Relaxed surfaces of Mg3Si2Te6 (P-31c)

Miller indices refer to the conventional cell with roughly a = 7.1 Å, c = 14.3 Å. A slab's termination, or an adsorbate's site, needn't be the most stable one. Unless it was free, the lattice is the bulk crystal's, which may come from another functional.

A (0001) slab (12 Mg, 8 Si and 24 Te atoms), relaxed in r2SCAN with the first 18 atoms held:
44
Lattice="7.1266 0 0 0 12.3436 0 0 0 28.9845" pbc="T T F"
Si 0 0 11.995
Si 3.563 6.172 11.995
Te 2.426 0.016 12.66
Te 5.9 2.093 12.66
Te 2.364 4.063 12.66
Te 5.989 6.188 12.66
Te 2.337 8.265 12.66
Te 5.927 10.235 12.66
Mg 3.563 2.057 14.492
Mg 0 8.229 14.492
Te 4.701 0.016 16.324
Te 1.227 2.093 16.324
Te 4.762 4.063 16.324
Te 1.138 6.188 16.324
Te 4.79 8.265 16.324
Te 1.199 10.235 16.324
Si 0 0 16.99
Si 3.563 6.172 16.99
Mg 3.561 10.287 7.926
Te 1.208 2.113 8.881
Te 4.763 4.107 8.922
Te 1.123 6.165 8.915
Te 1.042 10.21 8.898
Te 4.743 0.12 8.976
Te 4.807 8.174 9.017
Si 0.071 0.074 9.662
Si 3.477 6.092 9.674
Mg 3.489 2.198 10.728
Mg 7.09 4.11 10.685
Mg 0.078 8.099 10.806
Mg 3.591 10.285 11.024
Mg 7.099 4.113 17.96
Mg 3.485 1.928 18.179
Mg 0.075 8.369 18.257
Mg 3.6 10.281 18.299
Si 3.492 6.246 19.323
Si 0.086 12.264 19.311
Te 5.883 2.002 19.967
Te 5.946 6.291 20.009
Te 2.521 4.039 20.087
Te 2.356 8.285 20.103
Te 5.927 10.279 20.063
Te 2.441 12.337 20.069
Mg 0.002 4.115 21.058

A (0001) slab (6 Mg, 4 Si and 12 Te atoms), relaxed in r2SCAN with the first 10 atoms held:
22
Lattice="7.1266 0 0 -3.5633 6.1718 0 0 0 27.1524" pbc="T T F"
Te -1.199 2.109 10.828
Te 2.337 4.079 10.828
Te -1.138 6.156 10.828
Mg 0 4.115 12.66
Te 1.199 2.109 14.492
Te -2.337 4.079 14.492
Te 1.138 6.156 14.492
Si 0 0 15.158
Mg 3.563 2.057 16.294
Mg 0 4.115 16.359
Te 4.733 0.018 7.104
Te 1.213 2.064 7.104
Te 4.744 4.09 7.104
Si 0 0 7.867
Mg 0 4.115 8.833
Mg 3.563 2.057 8.856
Si 0 0 10.191
Si 0 0 17.492
Te -1.128 2.119 18.269
Te 2.292 4.135 18.269
Te -1.164 6.089 18.269
Mg 3.563 2.057 19.654

A (10-12) slab (18 Mg, 12 Si and 36 Te atoms), relaxed in r2SCAN with the first 30 atoms held:
66
Lattice="7.1266 0 0 0 19.168 0 0 0 29.3521" pbc="T T F"
Mg 0 0.335 11.549
Mg 3.563 9.869 11.507
Te 4.79 7.189 11.894
Te 1.199 16.784 11.882
Te 2.364 1.68 12.749
Te 5.9 11.274 12.736
Mg 0 8.594 13.123
Mg 3.563 18.129 13.081
Te 1.138 5.852 13.483
Te 4.701 15.415 13.507
Si 3.563 6.351 13.924
Mg 3.563 12.699 13.889
Si 0 15.935 13.924
Te 2.364 10.006 14.244
Te 5.9 0.411 14.256
Te 4.762 4.484 15.108
Te 1.227 14.078 15.096
Si 3.563 8.139 15.429
Si 0 17.723 15.429
Mg 3.563 1.79 15.463
Te 2.426 18.242 15.845
Te 5.989 8.638 15.869
Mg 0 5.895 16.229
Mg 3.563 15.529 16.271
Te 1.227 3.215 16.616
Te 4.762 12.809 16.603
Te 2.337 7.3 17.458
Te 5.927 16.874 17.47
Mg 3.563 4.62 17.845
Mg 0 14.154 17.803
Te 4.802 1.657 7.087
Te 1.285 11.078 7.133
Mg 7.003 2.447 8.675
Te 4.815 9.516 8.741
Mg 3.471 11.925 8.652
Te 1.221 0.002 8.781
Si 3.538 0.905 9.039
Si 0.054 10.247 9.104
Te 5.854 13.699 9.101
Te 2.073 4.338 9.307
Te 1.22 8.425 10.428
Te 4.761 18.288 10.47
Si 3.405 2.616 10.621
Si 7.041 12.015 10.606
Mg 5.848 15.794 10.769
Mg 0.111 5.729 10.89
Te 2.318 12.686 11.142
Te 5.816 3.16 11.176
Te 4.809 1.804 18.21
Te 1.311 11.329 18.176
Mg 7.015 8.76 18.463
Mg 1.278 17.863 18.583
Si 0.085 2.474 18.746
Si 3.721 11.873 18.732
Te 5.906 6.064 18.924
Te 2.366 15.37 18.882
Te 5.054 10.152 20.045
Si 7.073 4.242 20.249
Te 1.272 0.79 20.251
Si 3.588 13.584 20.314
Te 2.312 4.974 20.611
Te 5.905 14.488 20.571
Mg 3.655 2.564 20.7
Mg 0.123 12.042 20.677
Te 5.842 3.412 22.219
Te 2.324 12.832 22.265

A (2-1-12) slab (24 Mg, 16 Si and 48 Te atoms), relaxed in r2SCAN:
88
Lattice="12.3436 0 0 0 16.3045 0 0 0 27.1395" pbc="T T F"
Te 2.081 5.499 7.978
Te 12.257 13.51 7.962
Te 6.205 5.498 8.075
Te 10.022 5.577 8.248
Te 8.54 13.798 8.293
Te 4.263 14.299 8.304
Te 3.861 9.987 8.661
Te 2.263 1.383 8.952
Te 6.213 1.375 9.011
Mg 8.061 3.546 8.999
Mg 4.277 3.655 8.979
Si 12.249 4.785 9.015
Te 12.254 9.288 8.995
Te 8.208 9.476 9.042
Mg 10.414 11.671 8.951
Mg 2.244 12.496 8.953
Si 6.269 13.13 8.981
Te 10.299 1.301 9.083
Si 0.107 2.506 9.158
Si 6.148 10.852 9.196
Mg 2.271 7.781 9.39
Mg 7.826 6.596 10.037
Mg 10.794 14.814 9.964
Si 6.265 0.925 11.461
Te 0 4.105 11.548
Si 12.212 9.017 11.465
Te 6.203 12.156 11.561
Mg 4.016 10.028 11.709
Te 4.059 4.089 11.782
Te 8.276 4.207 11.833
Te 2.158 12.218 11.805
Te 10.305 12.308 11.781
Mg 2.156 1.777 11.87
Mg 10.188 1.879 12.048
Mg 8.371 10.057 12.023
Te 6.138 8.041 12.13
Te 0.001 16.111 12.116
Te 2.035 7.855 12.206
Te 10.203 7.801 12.287
Te 8.279 15.993 12.263
Te 4.193 16.067 12.356
Si 0.01 11.087 12.534
Si 6.202 2.988 12.557
Mg 2.033 5.12 13.55
Mg 4.139 13.471 13.59
Si 6.161 7.504 14.606
Si 12.313 15.604 14.583
Te 1.979 2.525 14.784
Te 10.237 2.599 14.877
Te 4.136 10.737 14.934
Te 8.313 10.79 14.852
Te 6.171 2.48 15.023
Te 0.034 10.55 15.01
Mg 8.327 0.408 15.092
Mg 10.145 8.535 15.117
Mg 4.015 0.51 15.269
Te 4.013 6.373 15.335
Te 10.24 14.385 15.307
Te 8.211 6.283 15.359
Mg 2.155 8.564 15.431
Te 2.113 14.503 15.357
Te 12.313 6.435 15.579
Te 6.171 14.487 15.592
Si 12.251 1.362 15.678
Si 6.304 9.574 15.675
Mg 10.689 11.996 17.103
Mg 7.721 3.778 17.176
Mg 3.901 10.81 17.75
Si 0.024 7.74 17.944
Si 6.065 16.085 17.982
Te 12.302 0.912 18.129
Te 8.216 0.986 18.057
Te 10.308 9.115 18.098
Te 6.261 9.304 18.144
Si 6.267 13.807 18.124
Mg 10.455 15.046 18.141
Te 3.909 0.904 18.187
Si 12.246 5.461 18.158
Mg 3.928 6.096 18.186
Mg 8.102 6.921 18.188
Mg 1.895 14.936 18.161
Te 2.311 8.604 18.478
Te 1.908 4.293 18.835
Te 9.975 4.794 18.847
Te 8.493 13.014 18.892
Te 12.31 13.094 19.064
Te 6.258 5.082 19.178
Te 4.091 13.092 19.162
